Relaxed structures from a DFT study of a Si dangling bond (backed by three C) near the interface of nitrided SiO2 on the polar faces of 4H-SiC

They can include metastable forms and reference structures, such as a clean host or a free molecule. Learned potentials proposed many of the starting structures, and made any amorphous part.

A reaction's end (C83H4N13O63Si122, net moment 1 μB), relaxed in HSE06:
285
Lattice="11.0972 0 0 -0.4268 11.089 0 -0.4669 -0.38 26.8402" pbc="T T T"
C 7.989 0.696 0.562
C 2.031 2.058 0.732
C 3.287 7.289 0.709
C 0.204 7.94 0.697
C 10.13 2.935 0.822
C 6.336 6.514 0.768
C 1.213 5.055 0.888
N 8.372 8.783 0.913
N 5.404 9.563 0.895
N 10.544 10.966 0.922
N 5.006 1.373 0.951
N 7.094 3.604 0.996
N 4.193 4.281 0.999
N 9.246 5.82 1.033
N 2.449 10.245 0.966
Si 9.729 1.129 1.33
Si 5.025 7.851 1.308
Si 10.045 9.283 1.317
Si 7.102 10.003 1.278
Si 1.577 0.32 1.38
Si 6.682 1.898 1.371
Si 3.76 2.585 1.387
Si 0.765 3.328 1.446
Si 2.945 5.513 1.446
Si 8.045 7.073 1.425
Si 1.99 8.546 1.352
Si 4.138 10.754 1.388
Si 8.774 4.132 1.454
Si 5.841 4.774 1.457
Si -0.163 6.245 1.488
C 9.681 1.129 3.231
C 4.99 7.77 3.218
C 1.989 8.493 3.246
C 10.123 9.235 3.227
C 7.127 10.026 3.203
C 1.576 0.376 3.267
C 6.709 1.852 3.26
C 3.711 2.588 3.278
C 0.744 3.33 3.31
C 8.829 4.084 3.318
C 5.854 4.825 3.32
C 2.88 5.561 3.312
C -0.123 6.284 3.336
C 7.975 7.054 3.297
C 4.139 10.73 3.27
Si 6.274 0.137 3.894
Si 3.284 0.866 3.907
Si 0.297 1.601 3.899
Si 8.405 2.349 3.905
Si 5.425 3.086 3.913
Si 2.452 3.826 3.927
Si 10.545 4.557 3.937
Si 7.554 5.325 3.937
Si 4.581 6.06 3.921
Si 1.588 6.783 3.923
Si 9.686 7.535 3.92
Si 6.696 8.295 3.876
Si 3.706 9.002 3.879
Si 0.719 9.735 3.887
Si 8.836 10.483 3.86
C 6.272 0.134 5.792
C 3.286 0.87 5.798
C 0.296 1.603 5.788
C 8.408 2.347 5.795
C 5.429 3.09 5.799
C 2.444 3.831 5.808
C 10.545 4.565 5.813
C 7.553 5.322 5.814
C 4.576 6.06 5.804
C 1.583 6.787 5.809
C 9.683 7.534 5.803
C 6.69 8.28 5.781
C 3.706 9 5.784
C 0.722 9.733 5.782
C 8.832 10.476 5.764
Si 1.577 0.367 6.404
Si 9.685 1.106 6.4
Si 6.703 1.856 6.423
Si 3.724 2.597 6.418
Si 0.732 3.331 6.415
Si 8.829 4.081 6.414
Si 5.848 4.821 6.428
Si 2.872 5.56 6.421
Si -0.133 6.301 6.417
Si 7.974 7.048 6.425
Si 4.99 7.781 6.425
Si 2.003 8.51 6.428
Si 10.113 9.255 6.418
Si 7.125 9.995 6.413
Si 4.137 10.726 6.419
C 1.578 0.362 8.283
C 9.684 1.101 8.278
C 6.701 1.86 8.311
C 3.728 2.601 8.294
C 0.731 3.334 8.295
C 8.822 4.088 8.285
C 5.842 4.819 8.315
C 2.873 5.559 8.298
C -0.14 6.307 8.292
C 7.976 7.043 8.317
C 4.987 7.775 8.314
C 1.999 8.509 8.324
C 10.113 9.258 8.31
C 7.122 9.992 8.306
C 4.134 10.725 8.314
Si -0.122 -0.107 8.938
Si 7.981 0.626 8.937
Si 4.992 1.364 8.941
Si 2.03 2.076 8.888
Si 10.087 2.835 8.867
Si 7.125 3.591 8.938
Si 1.158 5.094 8.89
Si 9.261 5.804 8.937
Si 6.267 6.544 8.946
Si 8.406 8.77 8.944
Si 5.415 9.494 8.947
Si 4.139 4.325 8.951
Si 3.281 7.277 8.956
Si 0.285 8.02 8.953
Si 2.424 10.233 8.956
C 2.04 2.065 10.748
C 10.077 2.833 10.713
C 1.158 5.106 10.749
C -0.116 -0.098 10.841
C 7.981 0.631 10.833
C 4.986 1.365 10.834
C 7.131 3.597 10.83
C 9.262 5.802 10.839
C 6.269 6.544 10.84
C 8.407 8.778 10.836
C 5.406 9.483 10.844
C 4.141 4.328 10.858
C 3.269 7.268 10.859
C 0.27 8.016 10.859
C 2.416 10.228 10.865
Si 0.725 3.333 11.14
Si 9.702 1.143 11.436
Si 6.693 1.873 11.439
Si 8.859 4.062 11.437
Si 7.981 7.049 11.444
Si 1.583 0.394 11.503
Si 3.698 2.6 11.461
Si 5.86 4.822 11.48
Si 2.836 5.539 11.489
Si -0.128 6.274 11.489
Si 4.976 7.75 11.483
Si 1.974 8.493 11.482
Si 10.11 9.28 11.477
Si 7.111 9.997 11.456
Si 4.132 10.726 11.459
C 0.726 3.326 12.863
C 9.718 1.169 13.332
C 6.676 1.886 13.307
C 7.983 7.067 13.317
C 7.097 10.001 13.344
C 4.127 10.712 13.349
C 3.681 2.613 13.369
C 8.896 4.048 13.35
C 5.901 4.833 13.394
C 2.815 5.5 13.424
C -0.137 6.249 13.438
C 4.954 7.721 13.396
C 1.953 8.482 13.366
C 10.103 9.312 13.386
C 1.585 0.417 13.49
Si 6.248 0.163 13.939
Si 0.35 1.839 13.888
Si 8.4 2.358 13.923
Si 2.201 3.734 13.88
Si -0.381 4.379 13.892
Si 7.662 5.331 13.93
Si 3.668 8.979 13.905
Si 8.793 10.552 13.944
Si 3.328 0.891 14.003
Si 5.414 3.13 13.987
Si 9.672 7.582 13.96
Si 6.67 8.259 13.968
Si 4.543 5.96 14.05
Si 1.557 6.729 14.08
Si 0.709 9.743 14.065
C 0.726 3.296 15.176
O 7.99 5.427 15.535
O 3.486 8.915 15.534
O 3.642 0.973 15.626
O 8.381 2.193 15.562
O 6.653 8.182 15.602
O 8.553 10.75 15.576
N 6.297 0.421 15.681
N 5.371 3.113 15.748
O 4.532 5.673 15.691
N 9.534 7.762 15.671
N 0.738 9.429 15.81
N 1.633 6.794 15.859
H 5.864 8.476 16.067
Si 7.92 0.757 16.188
Si 5.055 1.479 16.286
H 0.709 3.269 16.263
Si 2.123 8.433 16.282
Si 9.006 6.31 16.428
Si 5.016 4.505 16.731
O 10.381 5.437 16.696
Si -0.612 8.77 16.697
Si 0.618 6.257 17.18
H 4.849 9.775 17.318
O 6.129 5.195 17.699
O 0.048 7.687 17.723
O 7.902 0.856 17.768
O 3.938 3.939 17.846
O 8.276 6.728 17.775
O 2.588 8.447 17.807
O 9.783 9.69 17.829
O 4.913 1.527 17.903
Si 6.91 6.341 18.522
O 1.164 5.659 18.61
O 6.017 7.685 18.701
O 0.325 0.64 18.807
Si 4.015 2.594 18.76
O 2.537 1.99 18.974
Si 10.041 10.477 19.21
Si 7.649 0.394 19.284
Si 2.489 8.854 19.352
O 6.071 10.342 19.383
O 2.112 10.424 19.403
Si 1.749 0.738 19.574
O 9.044 -0.208 19.781
Si 5.565 8.832 19.753
O 7.449 5.79 19.936
Si 0.692 6.381 20.027
O 3.972 8.753 19.968
O 7.434 1.745 20.136
O 10.154 6.215 20.131
O 1.45 7.837 20.081
O 4.641 2.797 20.226
O -0.357 9.822 20.557
Si 8.816 5.517 20.758
O 8.944 3.891 20.882
O 1.419 0.877 21.166
O 6.221 8.435 21.167
Si 7.931 2.71 21.347
O 1.199 5.672 21.398
Si 5.141 2.615 21.748
Si 0.217 10.688 21.828
O 6.559 3.383 21.904
O 5.452 1.078 22.174
O 8.571 6.135 22.221
O 7.623 10.406 22.158
O 8.648 1.828 22.503
Si 6.621 9.201 22.514
O 10.532 0.053 22.772
O 4.001 3.119 22.759
O 1.27 9.93 22.8
Si 8.976 0.323 23.003
Si 1.297 5.779 23.002
O 5.338 9.819 23.265
Si 5.296 0.24 23.548
O 1.848 4.367 23.528
Si 7.737 6.605 23.5
O 2.338 6.919 23.465
O 7.349 8.157 23.462
O 6.405 5.707 23.688
O -0.089 6.104 23.756
O 3.736 0.218 23.88
Si 3.194 3.662 24.037
Si 2.042 10.366 24.161
O 8.621 0.009 24.569
O 4.584 7.318 24.689
O 6.148 0.867 24.795
O 4.201 4.684 24.781
Si 5.295 5.867 24.839
O 8.647 6.527 24.812
Si 2.991 7.527 24.802
O 2.564 9.06 24.93
O 1.521 0.143 25.132
O 2.65 2.545 25.073
Si 10.131 6.042 25.113
O -0.044 2.166 25.234
O 8.283 2.356 25.369
Si 7.61 0.859 25.524
O 9.98 4.466 25.493
Si 1.434 1.659 25.694
Si 9.74 2.907 25.846
O 2.544 6.721 26.144
O -0.295 7.134 26.145
O 6.105 5.876 26.228
H 0.786 4.681 26.639
